Crystal record: HfNb11 (Cmmm)

The starting structure is a guess, made by putting other elements into another crystal's structure, and relaxing or resizing it with learned potentials.

r2SCAN: meta-GGA DFT (our DFT code), gave the structure
HSE06: hybrid DFT (our DFT code), at the r2SCAN geometry
PBEsol: plane-wave DFT (our DFT code), relaxed for itself
PET-MAD-S 1.6: machine-learned potential, relaxed for itself

Computing times, on virtual CPUs of a shared AMD EPYC server
Method | k-points | One run
r2SCAN (our DFT code) | 7×7×5 | 96 s on 1 CPU
r2SCAN (VASP) | 7×7×5 | not given
PBEsol (our DFT code) | 7×7×5 | 59 s on 1 CPU
r2SCAN+SOC (our DFT code) | 7×7×5 | 74 s on 4 CPUs
HSE06 (our DFT code) | 7×7×5 | 85 s on 12 CPUs
HSE12s (our DFT code) | 7×7×5 | 73 s on 12 CPUs
PET-MAD-S 1.6 | n/a | under 1 s on 1 CPU
PBEsol+DMFT (w2dynamics) | 8×6×8 | not given
One run is the wall time to compute the 12-atom cell from scratch, at fixed geometry with those k-points, plus any analysis of its bands, orbitals and charges, which differs between methods. DMFT's k-points and times are for primitive cells, which can have fewer atoms, and one run covers its bands and all the iterations of its loop.

HSE06 tends to make a metal's bands too wide and its moments too large, so a GGA is often nearer to measurement. The density of states is a broadened average over interpolated bands, and can be 20% or more from the value at the Fermi level itself. The k-mesh alone can make changes of about 3% in the density of states, so its trend here is hardly resolved.

The crystal is orthorhombic (Cmmm). Its primitive cell in POSCAR format:
HfNb11
1.0
2.3481 -7.0488 0
2.3481 7.0488 0
0 0 6.6532
Nb Hf
11 1
Direct
0 0 0.5
0.6644 0.3356 0
0.3356 0.6644 0
0.6664 0.3336 0.5
0.3336 0.6664 0.5
0.5 0.5 0.2629
0.5 0.5 0.7371
0.8279 0.1721 0.2518
0.1721 0.8279 0.7482
0.1721 0.8279 0.2518
0.8279 0.1721 0.7482
0 0 0

Property | r2SCAN | HSE06 | PBEsol | PET-MAD-S 1.6
Formation energy (eV/atom) | 0.019 | n/a | 0.017 | 0.007
Volume per atom (Å³) | 18.35 | n/a | 17.80 | 18.53
Bulk modulus (GPa) | n/a | n/a | 171 | 114
Density of states within 0.4 eV of E_F (states/eV per atom) | 1.36 | 1.16 | 1.41 | n/a
Highest phonon at Γ (cm⁻¹) | n/a | n/a | 212 | 194

It has no band gap in r2SCAN, and the states at the Fermi level are mainly Nb d. It has none in HSE06 or HSE12s either. Dynamical mean-field theory (PBEsol+DMFT in w2dynamics; U = 3 eV and J = 0.48 eV on Nb d) describes the paramagnet at 600 K. Such results depend on U and J. The paramagnet is a Fermi liquid. It has a mass enhancement of 1.1 and no large unscreened d moment.

At 0 K, PBEsol finds no imaginary vibration at the zone centre.